Relaxed structures: Re on InGaAs2(001)

The contact is strained to fit the semiconductor's face, in one or more orientations, and the learned potential PET-MAD chose the terminations. DFT then relaxed each cell, with the semiconductor's middle held.

A periodic cell with two interfaces (As50Ga21In26Re120), relaxed in r2SCAN:
217
Lattice="-8.3083 0 0 -4.1541 -12.4624 0 -2.7994 1.3241 41.0067" pbc="T T T"
As -10.385 -8.308 0
As -6.231 -8.308 0
As -6.231 -4.154 0
As -2.077 -4.154 0
As -6.231 0 0
As -2.077 0 0
In -10.385 -10.385 1.597
In -6.231 -10.385 1.597
In -10.385 -6.231 1.597
In -6.231 -6.231 1.597
In -6.231 -2.077 1.597
In -2.077 -2.077 1.597
As -8.308 -10.385 3.195
As -4.154 -10.385 3.195
As -8.308 -6.231 3.195
As -4.154 -6.231 3.195
As -8.308 -2.077 3.195
As -4.154 -2.077 3.195
Ga -8.308 -8.308 4.557
Ga -4.154 -8.308 4.557
Ga -8.308 -4.154 4.557
Ga -4.154 -4.154 4.557
Ga -8.308 0 4.557
Ga -4.154 0 4.557
As -6.211 -8.382 5.853
As -10.387 -8.29 5.934
As -2.112 -4.248 5.939
As -2.057 -0.126 5.931
As -6.226 0.092 5.865
As -6.261 -4.131 6.039
In -5.652 -10.473 7.361
In -3.097 -6.296 7.382
In -11.065 -10.337 7.467
In -6.434 -6.359 7.5
In -5.876 -1.906 7.498
In -2 -2.237 7.639
Ga -7.784 -7.213 9.736
Ga -5.02 -0.744 9.736
As -9.364 -10.193 9.808
Ga -6.318 -10.073 9.79
As -3.801 -8.572 9.915
As -10.338 -5.97 9.882
As -8.84 -3.42 9.854
As -3.819 -3.288 9.864
As -7.683 -0.635 9.855
As -2.341 -0.51 9.905
As -5.324 -5.824 10.015
Re -7.851 -9.164 11.681
Re -3.666 -6.705 11.69
Re -10.572 -4.168 11.696
Re -9.183 -1.667 11.7
Re -3.664 -1.667 11.833
Re -11.981 -11.615 11.91
Re -9.192 -11.611 11.917
Re -10.567 -9.198 11.852
Re -7.761 -4.173 11.949
Re -5.101 -4.134 11.882
Re -6.416 -1.675 11.912
Re -6.41 -11.626 11.994
Re -5.073 -9.199 11.966
Re -9.165 -6.669 11.964
Re -6.465 -6.703 12.021
Re -10.602 -5.788 13.949
Re -9.196 -3.304 13.906
Re -3.647 -3.315 13.939
Re -7.83 -0.825 13.928
Re -10.579 -10.793 13.98
Re -7.829 -10.754 13.975
Re -5.029 -10.807 14.049
Re -11.963 -8.299 13.963
Re -9.187 -8.314 13.967
Re -6.461 -8.335 14.046
Re -7.828 -5.78 14.043
Re -5.026 -5.815 13.985
Re -6.432 -3.279 14.035
Re -5.037 -0.82 13.979
Re -2.252 -0.842 13.983
Re -6.439 -11.676 16.232
Re -10.579 -9.162 16.234
Re -5.032 -9.164 16.246
Re -9.207 -6.694 16.222
Re -6.411 -6.665 16.233
Re -3.646 -6.686 16.247
Re -10.562 -4.195 16.194
Re -7.812 -4.167 16.245
Re -5.024 -4.188 16.234
Re -9.185 -1.691 16.244
Re -6.419 -1.666 16.229
Re -3.65 -1.704 16.242
Re -11.954 -11.669 16.261
Re -9.186 -11.654 16.251
Re -7.81 -9.156 16.309
Re -13.352 -10.796 18.383
Re -10.58 -10.781 18.387
Re -7.816 -10.799 18.398
Re -11.963 -8.294 18.392
Re -9.204 -8.288 18.403
Re -6.427 -8.291 18.398
Re -10.575 -5.796 18.377
Re -7.808 -5.809 18.369
Re -5.042 -5.807 18.392
Re -9.206 -3.318 18.385
Re -6.424 -3.308 18.365
Re -3.656 -3.311 18.378
Re -7.818 -0.825 18.383
Re -5.045 -0.82 18.385
Re -2.273 -0.816 18.385
Re -11.958 -11.651 20.641
Re -9.194 -11.658 20.641
Re -10.575 -9.164 20.646
Re -7.804 -9.168 20.632
Re -5.033 -9.159 20.638
Re -11.96 -6.671 20.626
Re -9.185 -6.667 20.637
Re -6.423 -6.664 20.647
Re -10.581 -4.171 20.645
Re -7.803 -4.18 20.62
Re -5.037 -4.172 20.614
Re -9.19 -1.686 20.628
Re -6.419 -1.688 20.635
Re -3.654 -1.683 20.627
Re -6.423 -11.655 20.651
Re -13.351 -10.785 22.775
Re -10.586 -10.777 22.796
Re -7.819 -10.775 22.787
Re -11.964 -8.296 22.787
Re -9.203 -8.287 22.782
Re -6.436 -8.301 22.77
Re -10.578 -5.805 22.762
Re -7.814 -5.789 22.794
Re -5.044 -5.79 22.774
Re -9.198 -3.308 22.764
Re -6.428 -3.302 22.758
Re -3.675 -3.312 22.778
Re -7.806 -0.823 22.77
Re -5.053 -0.81 22.78
Re -2.28 -0.824 22.765
Re -6.415 -11.645 25.038
Re -7.816 -9.161 25.043
Re -5.039 -9.15 25.048
Re -11.964 -6.653 25.034
Re -6.408 -6.693 25.044
Re -10.58 -4.198 24.992
Re -7.794 -4.154 25.05
Re -9.177 -1.674 25.04
Re -3.657 -1.669 25.03
Re -7.797 0.798 25.036
Re -10.565 -9.156 25.08
Re -9.193 -6.665 25.054
Re -5.067 -4.17 25.072
Re -6.427 -1.678 25.099
Re -5.023 0.809 25.077
Re -13.358 -10.815 27.068
Re -7.779 -10.802 27.149
Re -11.999 -8.263 27.127
Re -6.39 -8.322 27.141
Re -10.55 -5.784 27.127
Re -7.785 -5.785 27.072
Re -9.213 -3.298 27.083
Re -3.678 -3.323 27.066
Re -10.574 -0.799 27.065
Re -10.598 -10.858 27.196
Re -9.156 -8.26 27.232
Re -5.014 -5.88 27.151
Re -7.829 -0.872 27.189
Re -5.002 -0.887 27.2
Re -6.452 -3.284 27.32
As -10.706 -9.131 29.053
As -5.03 -7.551 29.187
As -9.055 -6.483 29.165
As -8.135 -2.488 29.215
As -4.87 -2.479 29.175
As -4.943 0.765 29.156
In -6.405 -5.057 29.542
In -10.844 -4.162 29.464
In -7.601 -9.157 29.561
In -7.873 0.695 29.626
In -10.506 -0.535 29.761
In -12.895 -9.397 31.26
In -5.064 -0.847 31.422
In -9.07 -5.585 31.759
As -7.032 -9.147 32.218
As -11.524 -4.878 32.16
As -6.617 -4.911 32.256
As -7.423 -0.644 32.346
As -10.621 -9.094 32.423
As -10.958 -0.759 32.402
Ga -6.865 -7.061 33.628
Ga -6.989 -11.143 33.741
Ga -11.122 -2.918 33.673
Ga -7.002 -2.755 33.671
Ga -11.1 -11.102 33.784
Ga -11.124 -7.154 33.76
As -8.967 -6.955 35.045
As -9.026 -11.155 35.128
As -13.213 -11.115 35.101
As -13.183 -6.99 35.088
As -9.057 -2.861 35.065
As -4.902 -2.823 35.052
In -13.185 -9.061 36.684
In -9.031 -9.061 36.684
In -9.031 -4.907 36.684
In -4.877 -4.907 36.684
In -9.031 -0.753 36.684
In -4.877 -0.753 36.684
As -11.108 -9.061 38.281
As -6.954 -9.061 38.281
As -11.108 -4.907 38.281
As -6.954 -4.907 38.281
As -11.108 -0.753 38.281
As -6.954 -0.753 38.281
Ga -11.108 -11.138 39.644
Ga -6.954 -11.138 39.644
Ga -11.108 -6.984 39.644
Ga -6.954 -6.984 39.644
Ga -11.108 -2.83 39.644
Ga -6.954 -2.83 39.644
